Relaxed point defects in TeZnGeO6 (P42nm)

Each is one defect in a periodic cell, named by the atoms that it adds and removes. Nearby atoms may have rearranged, and its site needn't be the most stable one. Unless it was free, the lattice is the bulk crystal's, which may come from another functional.

One O vacancy (Ge10O59Te10Zn10, charge +2), loosely relaxed in r2SCAN:
89
Lattice="4.5713 0 -8.962 9.1427 4.5713 0 4.5713 -9.1427 0" pbc="T T T"
O 10.531 -7.77 -8.876
O 12.37 -5.928 -8.873
Te 9.134 -4.56 -8.915
Te 13.744 -4.57 -8.907
Te 4.59 0.016 -8.894
Te 9.155 0.004 -8.906
Te 13.684 -0.009 -8.879
O 10.522 1.381 -8.862
O 7.778 -5.931 -8.83
O 10.504 -3.198 -8.832
O 15.123 -3.22 -8.824
O 7.771 -1.357 -8.847
O 12.324 -1.366 -8.827
O 15.034 1.376 -8.795
O 12.379 3.217 -8.78
O 8.257 -8.188 -7.49
Ge 11.439 -6.838 -7.534
O 10.085 -5.491 -7.527
O 14.665 -5.5 -7.512
O 8.198 -3.627 -7.512
O 12.81 -3.625 -7.525
O 5.526 -0.894 -7.487
O 10.072 -0.934 -7.512
O 14.637 -0.945 -7.496
O 8.22 0.947 -7.524
O 12.754 0.921 -7.482
Ge 6.854 -2.268 -7.436
Ge 11.43 -2.299 -7.443
Ge 16.028 -2.27 -7.445
Ge 11.42 2.281 -7.433
O 12.366 -5.919 -6.078
O 10.512 1.423 -5.967
O 6.066 1.498 -5.981
O 7.739 -5.992 -5.941
Zn 9.136 -4.551 -5.933
Zn 13.792 -4.467 -5.932
O 10.591 -3.161 -5.938
O 5.982 -3.097 -5.925
O 15.242 -3.14 -5.926
O 12.269 -1.451 -5.944
O 7.689 -1.428 -5.927
Zn 4.588 0.009 -5.894
Zn 9.12 -0.042 -5.925
Zn 13.722 -0.007 -5.907
O 12.243 3.115 -5.904
Te 11.584 -6.7 -4.605
Te 6.902 -6.819 -4.421
Te 6.857 -2.289 -4.414
Te 11.427 -2.285 -4.43
Te 11.352 2.219 -4.448
O 8.371 -8.166 -4.26
O 10.045 -5.622 -4.311
O 5.488 -5.502 -4.339
O 8.236 -3.663 -4.348
O 12.795 -3.68 -4.335
O 10.036 -0.917 -4.341
O 5.523 -0.811 -4.261
O 8.052 0.879 -4.297
O 12.75 0.896 -4.343
O 9.999 3.614 -4.349
O 5.996 -7.814 -3.05
O 12.329 -5.955 -3.024
O 7.789 -5.882 -3.017
Ge 4.553 -4.581 -2.959
O 5.894 -3.198 -3.036
O 10.51 -3.244 -3.041
O 3.088 -1.441 -3.01
O 7.802 -1.393 -3.009
O 12.347 -1.369 -3.026
O 10.405 1.335 -3.039
Ge 9.145 -4.549 -2.942
Ge 13.76 -4.531 -2.948
Ge 4.365 -0.208 -2.922
Ge 9.122 -0.044 -2.925
Zn 6.864 -6.826 -1.464
O 10.006 -5.45 -1.486
O 5.408 -5.409 -1.474
O 3.705 -3.724 -1.471
O 8.335 -3.716 -1.456
O 12.876 -3.727 -1.467
O 5.425 -0.834 -1.499
O 8.238 0.829 -1.467
O 3.759 0.861 -1.5
O 9.976 3.713 -1.463
Zn 2.205 -2.366 -1.407
Zn 6.86 -2.315 -1.431
Zn 11.423 -2.282 -1.435
O 9.975 -0.839 -1.437
Zn 6.966 2.385 -1.372

One O vacancy (Ge10O59Te10Zn10, charge +1, atomic moments summing to 0.8 μB), loosely relaxed in r2SCAN:
89
Lattice="4.5713 0 -8.962 9.1427 4.5713 0 4.5713 -9.1427 0" pbc="T T T"
O 10.536 -7.765 -8.857
Te 9.133 -4.56 -8.908
Te 13.732 -4.582 -8.909
Te 4.597 0.029 -8.899
Te 9.166 0.017 -8.908
Te 13.691 -0.008 -8.896
O 10.54 1.387 -8.879
O 7.768 -5.929 -8.823
O 12.356 -5.933 -8.843
O 10.503 -3.194 -8.831
O 15.102 -3.221 -8.827
O 12.336 -1.375 -8.832
O 7.781 -1.348 -8.847
O 15.052 1.367 -8.805
O 12.374 3.229 -8.791
O 8.231 -8.197 -7.501
Ge 11.435 -6.843 -7.469
O 10.076 -5.485 -7.521
O 14.651 -5.513 -7.506
O 8.198 -3.623 -7.507
O 12.799 -3.646 -7.515
O 5.513 -0.914 -7.503
O 10.086 -0.924 -7.519
O 14.634 -0.944 -7.503
O 12.768 0.926 -7.5
O 8.242 0.953 -7.526
Ge 6.855 -2.264 -7.44
Ge 11.436 -2.298 -7.44
Ge 16.008 -2.284 -7.438
Ge 11.432 2.287 -7.446
O 12.28 -6.003 -5.953
O 6.012 1.435 -6.038
O 10.552 1.418 -5.981
O 7.71 -6.003 -5.939
Zn 9.134 -4.552 -5.928
Zn 13.723 -4.557 -5.917
O 15.207 -3.159 -5.925
O 5.974 -3.085 -5.928
O 10.591 -3.144 -5.946
O 7.686 -1.424 -5.937
O 12.28 -1.447 -5.95
Zn 4.575 0.006 -5.906
Zn 9.137 -0.036 -5.93
Zn 13.722 -0.001 -5.915
O 12.265 3.117 -5.914
Te 11.437 -6.848 -4.48
Te 11.365 2.225 -4.452
Te 6.873 -6.834 -4.415
O 8.209 -3.645 -4.351
Te 6.856 -2.276 -4.415
Te 11.437 -2.29 -4.429
O 10.063 -0.932 -4.351
O 12.766 0.903 -4.352
O 10.05 3.63 -4.352
O 8.361 -8.161 -4.263
O 5.478 -5.498 -4.341
O 10.018 -5.48 -4.343
O 12.82 -3.643 -4.341
O 5.538 -0.79 -4.261
O 8.223 0.866 -4.341
O 5.98 -7.823 -3.038
O 7.763 -5.886 -3.016
O 12.375 -5.908 -3.022
Ge 4.551 -4.576 -2.958
Ge 9.14 -4.55 -2.962
Ge 13.731 -4.563 -2.953
O 5.883 -3.186 -3.037
O 10.506 -3.22 -3.029
O 3.122 -1.441 -3.015
O 7.803 -1.391 -3.008
O 12.35 -1.356 -3.022
Ge 9.138 -0.037 -2.955
O 10.461 1.326 -3.029
Ge 4.377 -0.186 -2.924
O 9.991 -5.457 -1.488
O 5.407 -5.405 -1.469
O 3.71 -3.72 -1.464
O 8.322 -3.728 -1.46
O 12.885 -3.71 -1.459
O 5.432 -0.824 -1.501
O 8.253 0.832 -1.479
O 3.761 0.871 -1.5
O 9.991 3.724 -1.454
Zn 6.853 -6.831 -1.449
Zn 2.218 -2.348 -1.41
Zn 6.86 -2.314 -1.434
Zn 11.425 -2.281 -1.434
O 9.979 -0.84 -1.45
Zn 6.993 2.411 -1.409

One Zn vacancy (Ge10O60Te10Zn9, charge -2), loosely relaxed in r2SCAN:
89
Lattice="4.5713 0 -8.962 9.1427 4.5713 0 4.5713 -9.1427 0" pbc="T T T"
Te 9.134 -4.566 -8.907
Te 13.702 -4.578 -8.9
Te 9.154 0.004 -8.945
Te 13.73 -0.009 -8.906
O 10.506 -7.764 -8.811
O 7.761 -5.92 -8.83
O 12.333 -5.938 -8.818
O 10.512 -3.202 -8.837
O 15.049 -3.198 -8.829
O 7.807 -1.379 -8.848
O 12.356 -1.376 -8.835
Te 4.569 -0.006 -8.794
O 15.103 1.342 -8.839
O 10.524 1.369 -8.829
O 12.341 3.187 -8.81
O 8.18 -8.195 -7.501
O 10.067 -5.483 -7.508
O 14.632 -5.503 -7.51
O 8.215 -3.623 -7.517
O 12.769 -3.642 -7.504
O 5.534 -0.955 -7.506
O 10.087 -0.928 -7.529
O 14.648 -0.949 -7.514
O 8.224 0.927 -7.536
O 12.793 0.908 -7.51
Ge 11.409 -6.876 -7.414
Ge 6.841 -2.255 -7.444
Ge 11.425 -2.285 -7.444
Ge 16.022 -2.318 -7.429
Ge 11.446 2.293 -7.416
O 6.041 -3.156 -5.951
O 7.736 -1.458 -5.953
O 12.268 3.123 -5.952
O 7.673 -5.992 -5.94
O 12.293 -5.99 -5.944
Zn 9.113 -4.571 -5.916
Zn 13.73 -4.575 -5.897
O 10.577 -3.131 -5.945
O 15.122 -3.119 -5.94
O 12.28 -1.447 -5.946
Zn 9.125 0.003 -5.935
Zn 13.744 -0.009 -5.915
O 6.019 1.443 -5.949
O 10.565 1.416 -5.946
Te 6.836 2.269 -4.453
Te 11.452 2.304 -4.455
O 8.206 -8.211 -4.354
Te 6.876 -6.894 -4.423
Te 6.836 -2.253 -4.436
Te 11.43 -2.291 -4.423
O 5.51 -0.932 -4.361
O 10.074 -0.92 -4.355
O 5.488 -5.515 -4.337
O 10.051 -5.478 -4.345
O 12.785 -3.659 -4.324
O 8.22 -3.636 -4.342
O 8.234 0.917 -4.344
O 12.804 0.901 -4.349
O 10.056 3.654 -4.317
Ge 4.577 0 -3.065
O 5.901 -7.784 -3.007
O 7.768 -5.907 -3.016
O 12.344 -5.935 -3.035
Ge 4.583 -4.577 -2.965
Ge 9.123 -4.57 -2.964
O 5.941 -3.237 -3.027
O 10.49 -3.215 -3.023
O 3.227 -1.363 -3.034
O 7.819 -1.361 -3.026
O 12.356 -1.359 -3.021
Ge 9.156 0.006 -2.97
O 5.929 1.359 -3.032
O 10.516 1.354 -3.044
Ge 13.708 -4.584 -2.909
O 5.414 -5.421 -1.457
O 9.977 -5.418 -1.463
O 3.728 -3.722 -1.473
O 8.287 -3.726 -1.459
Zn 2.272 -2.265 -1.45
Zn 6.855 -2.271 -1.452
O 9.999 -0.852 -1.472
O 5.429 -0.836 -1.496
O 3.735 0.847 -1.493
O 8.313 0.843 -1.464
Zn 6.855 -6.877 -1.428
O 12.862 -3.747 -1.421
Zn 11.441 -2.313 -1.426
Zn 6.869 2.293 -1.44
O 9.975 3.723 -1.422

One Zn vacancy (Ge10O60Te10Zn9, charge -1, atomic moments summing to 0.9 μB), loosely relaxed in r2SCAN:
89
Lattice="4.5713 0 -8.962 9.1427 4.5713 0 4.5713 -9.1427 0" pbc="T T T"
Te 9.136 -4.565 -8.908
Te 13.703 -4.575 -8.901
Te 9.153 0.002 -8.942
Te 13.727 -0.01 -8.908
O 10.512 -7.767 -8.812
O 7.765 -5.923 -8.829
O 12.337 -5.939 -8.821
O 10.514 -3.203 -8.838
O 15.06 -3.205 -8.828
O 7.796 -1.372 -8.847
O 12.352 -1.373 -8.835
Te 4.571 -0.005 -8.808
O 15.099 1.346 -8.838
O 10.523 1.37 -8.832
O 12.337 3.194 -8.806
O 8.191 -8.193 -7.499
O 10.069 -5.487 -7.509
O 14.631 -5.505 -7.507
O 8.217 -3.624 -7.515
O 12.773 -3.641 -7.504
O 5.529 -0.954 -7.502
O 10.082 -0.93 -7.527
O 14.647 -0.947 -7.514
O 8.226 0.929 -7.532
O 12.793 0.913 -7.509
Ge 11.419 -6.869 -7.421
Ge 6.845 -2.261 -7.446
Ge 11.426 -2.285 -7.446
Ge 16.017 -2.312 -7.432
Ge 11.439 2.287 -7.42
O 6.036 -3.152 -5.952
O 7.728 -1.451 -5.952
O 6.028 1.443 -5.951
O 12.263 3.123 -5.951
O 7.678 -5.996 -5.941
O 12.293 -5.988 -5.944
Zn 9.117 -4.569 -5.917
Zn 13.726 -4.571 -5.898
O 10.58 -3.135 -5.946
O 15.129 -3.124 -5.943
O 12.276 -1.445 -5.946
Zn 9.131 -0.002 -5.935
Zn 13.741 -0.016 -5.916
O 10.565 1.415 -5.946
O 8.211 -8.213 -4.358
Te 6.874 -6.891 -4.423
Te 6.839 -2.261 -4.436
Te 11.429 -2.292 -4.422
O 5.5 -0.932 -4.362
O 10.069 -0.922 -4.354
Te 6.843 2.273 -4.448
Te 11.446 2.298 -4.448
O 5.487 -5.515 -4.339
O 10.051 -5.482 -4.344
O 12.79 -3.658 -4.324
O 8.22 -3.64 -4.342
O 8.236 0.917 -4.347
O 12.803 0.903 -4.349
O 10.055 3.653 -4.32
Ge 4.571 0.005 -3.054
O 5.91 -7.79 -3.006
O 7.771 -5.91 -3.017
O 12.346 -5.936 -3.03
Ge 4.58 -4.582 -2.963
Ge 9.128 -4.569 -2.96
O 5.935 -3.231 -3.03
O 10.491 -3.217 -3.023
O 3.225 -1.361 -3.034
O 7.805 -1.354 -3.029
O 12.353 -1.359 -3.02
Ge 9.156 0.004 -2.967
O 5.934 1.353 -3.033
O 10.513 1.355 -3.04
Ge 13.708 -4.581 -2.91
O 5.413 -5.422 -1.458
O 9.979 -5.42 -1.462
O 3.729 -3.721 -1.473
O 8.289 -3.724 -1.46
O 9.996 -0.854 -1.472
O 5.426 -0.837 -1.496
O 8.311 0.846 -1.465
O 3.734 0.851 -1.49
Zn 6.857 -6.87 -1.431
O 12.864 -3.742 -1.422
Zn 2.273 -2.271 -1.448
Zn 6.855 -2.272 -1.45
Zn 11.438 -2.309 -1.427
Zn 6.869 2.292 -1.439
O 9.974 3.718 -1.424

One Te vacancy (Ge10O60Te9Zn10, charge -6), loosely relaxed in r2SCAN:
89
Lattice="4.5713 0 -8.962 9.1427 4.5713 0 4.5713 -9.1427 0" pbc="T T T"
Te 9.11 -4.557 -8.894
Te 13.717 -4.568 -8.888
O 7.911 -1.433 -8.852
Te 9.144 0.001 -8.943
Te 13.755 -0.01 -8.904
O 10.491 1.335 -8.873
O 12.371 -5.899 -8.846
O 7.698 -5.814 -8.827
O 10.498 -3.186 -8.837
O 14.949 -3.132 -8.827
O 12.372 -1.386 -8.837
O 15.164 1.248 -8.842
O 10.533 -7.705 -8.716
O 12.313 3.151 -8.72
O 8.053 -8.088 -7.455
Ge 11.396 -6.894 -7.467
O 14.585 -5.487 -7.458
O 10.058 -5.404 -7.474
O 8.224 -3.592 -7.482
O 12.736 -3.634 -7.482
O 5.66 -1.05 -7.469
O 14.636 -0.967 -7.48
O 10.123 -0.932 -7.519
O 12.803 0.835 -7.49
O 8.275 0.91 -7.488
Ge 11.471 2.316 -7.474
Ge 6.852 -2.254 -7.424
Ge 11.427 -2.283 -7.434
Ge 16.003 -2.313 -7.392
Zn 4.57 -0.004 -6.387
O 12.245 -6.031 -5.961
O 10.62 1.424 -5.978
O 7.627 -5.9 -5.854
Zn 13.701 -4.57 -5.875
Zn 9.111 -4.547 -5.894
O 6.084 -3.224 -5.873
O 10.558 -3.114 -5.937
O 7.827 -1.519 -5.869
O 12.267 -1.434 -5.932
Zn 9.177 -0.009 -5.935
Zn 13.746 -0.023 -5.898
O 5.991 1.419 -5.914
O 12.306 3.123 -5.93
O 15.042 -3.037 -5.849
O 8.243 -8.201 -4.387
Te 6.865 -6.849 -4.385
O 12.757 -3.661 -4.372
Te 6.858 -2.276 -4.417
Te 11.443 -2.311 -4.407
O 5.536 -0.896 -4.395
O 10.068 -0.939 -4.361
O 8.238 0.888 -4.353
O 12.818 0.942 -4.362
Te 6.831 2.252 -4.428
Te 11.43 2.32 -4.447
O 10.062 3.629 -4.388
O 5.475 -5.467 -4.278
O 10.029 -5.499 -4.336
O 8.197 -3.675 -4.291
O 12.33 -5.964 -3.09
O 10.425 -3.188 -3.052
O 3.286 -1.372 -3.074
O 10.554 1.283 -3.08
O 5.944 -7.781 -3.044
O 7.779 -5.935 -2.96
O 5.914 -3.184 -3.006
O 7.808 -1.361 -3.013
O 12.312 -1.284 -3.045
Ge 4.584 0.012 -3.027
Ge 9.178 -0.017 -2.965
O 5.932 1.346 -3.002
Ge 9.125 -4.589 -2.931
Ge 4.543 -4.536 -2.946
Ge 13.716 -4.584 -2.735
O 12.796 -3.667 -1.608
O 10.023 3.604 -1.608
O 5.399 -5.375 -1.461
O 10.001 -5.398 -1.467
O 3.717 -3.668 -1.468
O 8.278 -3.721 -1.461
O 10.004 -0.896 -1.476
O 5.438 -0.845 -1.51
O 3.717 0.826 -1.51
O 8.322 0.814 -1.478
Zn 11.51 -2.38 -1.388
Zn 6.863 -2.273 -1.429
Zn 2.227 -2.194 -1.419
Zn 7.065 2.472 -1.362
Zn 6.669 -7.032 -1.348

One Te vacancy (Ge10O60Te9Zn10, charge -5, atomic moments summing to 0.9 μB), loosely relaxed in r2SCAN:
89
Lattice="4.5713 0 -8.962 9.1427 4.5713 0 4.5713 -9.1427 0" pbc="T T T"
Te 9.114 -4.554 -8.892
Te 13.72 -4.566 -8.899
O 7.879 -1.416 -8.853
Te 9.145 0.004 -8.939
Te 13.753 -0.01 -8.904
O 10.501 1.327 -8.865
O 15.154 1.267 -8.853
O 12.372 -5.889 -8.846
O 7.713 -5.834 -8.837
O 10.497 -3.183 -8.833
O 14.976 -3.142 -8.842
O 12.371 -1.38 -8.833
O 10.549 -7.703 -8.723
O 12.316 3.15 -8.72
Ge 11.407 -6.888 -7.469
O 14.595 -5.485 -7.468
O 10.057 -5.401 -7.472
O 8.215 -3.593 -7.482
O 12.748 -3.618 -7.492
O 5.644 -1.078 -7.455
O 14.646 -0.963 -7.483
O 10.112 -0.943 -7.516
O 12.81 0.84 -7.484
O 8.281 0.911 -7.484
Ge 11.464 2.304 -7.471
O 8.05 -8.079 -7.447
Ge 6.856 -2.266 -7.4
Ge 11.426 -2.279 -7.432
Ge 15.999 -2.301 -7.38
Zn 4.565 -0.005 -6.409
O 12.241 -6.031 -5.959
O 10.614 1.418 -5.966
O 7.624 -5.885 -5.853
Zn 9.118 -4.553 -5.89
Zn 13.699 -4.565 -5.92
O 6.093 -3.239 -5.854
O 10.562 -3.111 -5.924
O 7.825 -1.518 -5.856
O 12.268 -1.428 -5.92
Zn 9.168 -0.014 -5.933
Zn 13.751 -0.022 -5.89
O 5.988 1.41 -5.929
O 12.304 3.116 -5.926
O 15.041 -3.032 -5.844
O 8.234 -8.204 -4.379
Te 6.874 -6.842 -4.387
O 12.771 -3.666 -4.389
Te 6.857 -2.277 -4.404
Te 11.439 -2.299 -4.405
O 5.511 -0.916 -4.377
Te 6.82 2.24 -4.438
Te 11.434 2.304 -4.445
O 10.052 3.641 -4.406
O 5.472 -5.475 -4.27
O 10.034 -5.503 -4.335
O 8.229 -3.655 -4.281
O 10.082 -0.918 -4.341
O 8.235 0.893 -4.348
O 12.801 0.923 -4.338
O 12.336 -5.959 -3.104
O 5.93 -7.785 -3.048
O 7.773 -5.932 -2.961
O 5.924 -3.196 -2.995
O 10.48 -3.21 -3.027
O 3.231 -1.356 -3.048
O 7.807 -1.356 -3.006
O 12.338 -1.335 -3.012
Ge 4.581 0.015 -3.023
Ge 9.164 -0.008 -2.954
O 5.935 1.345 -3.006
O 10.524 1.335 -3.048
Ge 9.126 -4.595 -2.931
Ge 13.717 -4.587 -2.925
Ge 4.557 -4.543 -2.933
O 12.826 -3.74 -1.659
O 9.957 3.654 -1.652
O 5.399 -5.388 -1.453
O 10.01 -5.399 -1.472
O 3.715 -3.67 -1.465
O 8.287 -3.716 -1.465
O 10.003 -0.889 -1.475
O 5.428 -0.849 -1.507
O 3.715 0.824 -1.508
O 8.32 0.827 -1.472
Zn 6.675 -7.038 -1.354
Zn 11.531 -2.392 -1.37
Zn 6.862 -2.266 -1.425
Zn 2.206 -2.166 -1.393
Zn 7.075 2.484 -1.368

One Ge vacancy (Ge9O60Te10Zn10, charge -4), loosely relaxed in r2SCAN:
89
Lattice="4.5713 0 -8.962 9.1427 4.5713 0 4.5713 -9.1427 0" pbc="T T T"
Te 9.172 -4.602 -8.912
Te 13.689 -4.554 -8.897
Te 4.561 -0.004 -8.861
Te 13.72 0.012 -8.921
O 15.088 1.373 -8.866
O 10.463 -7.759 -8.779
O 7.788 -5.961 -8.836
O 12.309 -5.888 -8.789
O 10.552 -3.261 -8.815
O 15.072 -3.198 -8.831
O 7.753 -1.384 -8.798
O 12.396 -1.384 -8.81
O 10.536 1.399 -8.774
O 12.336 3.205 -8.832
O 8.18 -8.228 -7.471
O 10.069 -5.525 -7.493
O 14.634 -5.477 -7.502
O 8.233 -3.665 -7.548
O 12.781 -3.614 -7.495
Ge 6.866 -2.291 -7.454
O 5.482 -0.944 -7.471
O 10.084 -0.92 -7.486
O 14.662 -0.913 -7.544
O 8.224 0.933 -7.477
O 12.808 0.937 -7.509
Ge 11.451 -6.895 -7.409
Ge 11.402 -2.25 -7.448
Ge 15.996 -2.286 -7.437
Ge 11.431 2.293 -7.424
O 7.642 -5.943 -5.986
O 6.081 -3.217 -6.003
O 10.587 -3.134 -5.951
O 15.069 -3.068 -5.988
O 7.783 -1.51 -5.992
O 12.272 3.126 -5.959
O 12.267 -5.999 -5.919
Zn 9.123 -4.572 -5.926
Zn 13.709 -4.566 -5.904
O 12.28 -1.441 -5.947
Zn 9.141 -0.002 -5.948
Zn 13.745 -0.013 -5.928
O 6.01 1.448 -5.939
O 10.592 1.441 -5.924
Zn 4.575 -0.001 -5.708
Te 6.852 -2.274 -4.455
O 8.134 -8.147 -4.411
Te 6.867 -6.878 -4.438
O 5.473 -5.521 -4.358
O 10.064 -5.427 -4.356
O 8.243 -3.635 -4.36
Te 11.428 -2.286 -4.427
O 5.574 -1.012 -4.416
O 10.08 -0.929 -4.365
O 8.256 0.917 -4.372
O 12.8 0.857 -4.368
Te 6.845 2.281 -4.386
Te 11.443 2.291 -4.395
O 10.032 3.66 -4.356
O 12.777 -3.641 -4.344
O 3.176 -1.421 -3.065
O 5.972 1.421 -3.055
O 5.857 -7.749 -3.016
O 7.736 -5.862 -3.021
O 12.394 -5.876 -3.009
Ge 4.601 -4.571 -2.975
Ge 9.113 -4.574 -2.967
O 5.983 -3.292 -3.034
O 10.49 -3.206 -3.02
O 7.857 -1.396 -3.032
O 12.361 -1.362 -3.021
Ge 9.124 -0.004 -2.979
O 10.465 1.304 -3.023
Ge 13.735 -4.569 -2.937
O 5.431 -5.458 -1.463
O 9.969 -5.393 -1.451
O 3.748 -3.758 -1.463
O 8.287 -3.696 -1.454
Zn 2.374 -2.213 -1.474
Zn 6.818 -2.233 -1.46
O 9.989 -0.852 -1.465
O 8.287 0.84 -1.461
Zn 6.77 2.222 -1.459
Zn 6.89 -6.915 -1.435
O 12.865 -3.719 -1.429
Zn 11.425 -2.29 -1.44
O 9.992 3.737 -1.424
O 5.481 -0.907 -1.305
O 3.675 0.923 -1.304
Te 4.575 0.005 -0.029

One Ge vacancy (Ge9O60Te10Zn10, charge -3, atomic moments summing to 0.9 μB), loosely relaxed in r2SCAN:
89
Lattice="4.5713 0 -8.962 9.1427 4.5713 0 4.5713 -9.1427 0" pbc="T T T"
Te 9.162 -4.595 -8.921
Te 13.699 -4.561 -8.904
Te 4.563 -0.006 -8.864
Te 9.145 0.008 -8.892
Te 13.719 0.015 -8.92
O 15.093 1.374 -8.862
O 10.506 -7.771 -8.802
O 7.784 -5.954 -8.836
O 12.329 -5.928 -8.814
O 10.532 -3.217 -8.84
O 15.078 -3.204 -8.831
O 7.765 -1.37 -8.8
O 12.354 -1.371 -8.827
O 10.528 1.387 -8.772
O 12.334 3.204 -8.829
O 8.238 -3.653 -7.551
O 8.205 -8.214 -7.476
O 10.081 -5.503 -7.509
O 14.631 -5.487 -7.506
O 12.772 -3.635 -7.508
Ge 6.862 -2.292 -7.451
O 5.49 -0.94 -7.476
O 10.085 -0.93 -7.475
O 14.641 -0.927 -7.547
O 8.22 0.941 -7.462
O 12.803 0.934 -7.51
Ge 11.435 -6.873 -7.406
Ge 11.419 -2.272 -7.443
Ge 15.997 -2.286 -7.438
Ge 11.436 2.296 -7.418
O 7.645 -5.943 -5.989
O 6.078 -3.216 -6.001
O 10.588 -3.139 -5.953
O 15.076 -3.073 -5.99
O 7.778 -1.503 -5.991
O 12.28 -1.444 -5.952
O 12.272 3.129 -5.955
O 12.267 -5.996 -5.922
Zn 9.12 -4.569 -5.928
Zn 13.717 -4.568 -5.906
Zn 9.141 -0.002 -5.913
Zn 13.741 -0.013 -5.928
O 10.59 1.436 -5.928
O 6.007 1.454 -5.944
Zn 4.575 0.001 -5.713
Te 6.847 -2.274 -4.457
O 8.141 -8.148 -4.401
Te 6.871 -6.878 -4.442
O 5.481 -5.518 -4.357
O 10.057 -5.434 -4.358
O 8.236 -3.636 -4.358
Te 11.431 -2.29 -4.426
O 5.57 -1.009 -4.407
O 10.072 -0.939 -4.358
O 8.244 0.914 -4.365
O 12.8 0.858 -4.368
Te 6.841 2.286 -4.387
Te 11.441 2.288 -4.399
O 10.034 3.659 -4.353
O 12.788 -3.639 -4.344
O 3.169 -1.426 -3.059
O 5.874 -7.753 -3.006
O 7.743 -5.873 -3.01
O 12.391 -5.875 -3.013
Ge 4.598 -4.574 -2.978
Ge 9.113 -4.572 -2.969
O 5.976 -3.279 -3.023
O 10.492 -3.211 -3.02
O 7.84 -1.393 -3.021
O 12.361 -1.362 -3.021
Ge 9.124 -0.005 -2.973
O 10.463 1.302 -3.027
O 5.972 1.42 -3.049
Ge 13.736 -4.569 -2.939
O 5.435 -5.455 -1.462
O 9.97 -5.399 -1.456
O 3.746 -3.753 -1.469
O 8.286 -3.696 -1.453
Zn 2.359 -2.225 -1.476
Zn 6.813 -2.229 -1.467
O 9.982 -0.854 -1.461
O 8.284 0.84 -1.458
Zn 6.783 2.232 -1.459
Zn 6.899 -6.922 -1.444
O 12.871 -3.717 -1.429
Zn 11.425 -2.291 -1.44
O 9.996 3.735 -1.424
O 5.44 -0.85 -1.331
O 3.729 0.878 -1.331

One interstitial O atom (Ge10O61Te10Zn10, charge -2), loosely relaxed in r2SCAN:
91
Lattice="4.5713 0 -8.962 9.1427 4.5713 0 4.5713 -9.1427 0" pbc="T T T"
O 12.359 -5.959 -8.852
Te 13.7 -4.574 -8.9
Te 9.135 -4.523 -8.944
O 10.459 -3.092 -8.863
Te 4.544 -0.01 -8.889
Te 9.144 0.004 -8.866
Te 13.713 0.001 -8.877
O 10.444 -7.745 -8.849
O 7.821 -5.972 -8.815
O 15.06 -3.194 -8.822
O 7.794 -1.394 -8.802
O 12.347 -1.361 -8.811
O 10.511 1.376 -8.806
O 15.087 1.359 -8.815
O 12.345 3.174 -8.809
O 10.187 -5.301 -7.624
O 8.153 -8.278 -7.5
Ge 11.36 -6.799 -7.46
O 14.636 -5.495 -7.5
O 8.189 -3.699 -7.522
O 12.744 -3.654 -7.514
O 5.529 -0.931 -7.513
O 10.069 -0.883 -7.454
O 14.655 -0.938 -7.503
O 8.154 0.944 -7.535
O 12.791 0.928 -7.482
Ge 6.88 -2.33 -7.427
Ge 11.383 -2.269 -7.435
Ge 16.005 -2.311 -7.432
Ge 11.428 2.29 -7.402
O 10.12 -7.13 -6.131
O 12.31 -6.107 -5.955
O 7.867 -1.662 -5.975
O 7.643 -5.998 -5.94
Zn 9.205 -4.704 -5.914
Zn 13.674 -4.614 -5.904
O 15.138 -3.165 -5.945
O 5.996 -3.134 -5.944
O 10.57 -3.147 -5.944
O 12.268 -1.448 -5.95
Zn 13.725 -0.019 -5.907
Zn 4.864 0.081 -5.868
O 10.593 1.415 -5.929
O 12.276 3.153 -5.926
Zn 8.894 0.126 -5.807
O 6.859 0.362 -5.239
Te 6.82 2.101 -4.491
Te 6.848 -6.902 -4.421
O 12.794 -3.632 -4.355
Te 6.876 -2.29 -4.426
Te 11.406 -2.281 -4.429
O 12.861 0.944 -4.355
Te 11.444 2.282 -4.407
O 8.25 -8.235 -4.349
O 5.471 -5.539 -4.349
O 10.047 -5.515 -4.285
O 8.246 -3.668 -4.332
O 10.048 -0.921 -4.348
O 10.043 3.627 -4.324
O 5.284 -1.19 -4.234
O 8.627 1.28 -4.086
O 5.908 -7.836 -3.028
O 7.756 -5.949 -3.019
O 12.221 -5.86 -3.039
Ge 4.594 -4.568 -2.979
Ge 9.153 -4.593 -2.962
Ge 13.635 -4.632 -2.964
O 6.024 -3.306 -3.01
O 10.501 -3.204 -3.011
O 3.137 -1.294 -2.985
O 7.774 -1.282 -3.044
O 12.35 -1.337 -3.035
O 5.904 1.303 -2.956
Ge 4.556 -0.028 -2.926
Ge 9.226 0.036 -2.923
O 10.726 1.251 -2.947
O 5.404 -5.417 -1.48
O 3.738 -3.697 -1.486
O 8.301 -3.72 -1.462
O 12.84 -3.743 -1.457
Zn 6.884 -2.255 -1.455
Zn 6.868 2.295 -1.456
Zn 6.835 -6.881 -1.449
O 9.976 -5.422 -1.439
Zn 11.448 -2.278 -1.433
Zn 2.286 -2.238 -1.408
O 5.406 -0.856 -1.425
O 9.992 -0.864 -1.429
O 3.704 0.824 -1.43
O 8.328 0.857 -1.418
O 9.939 3.697 -1.448
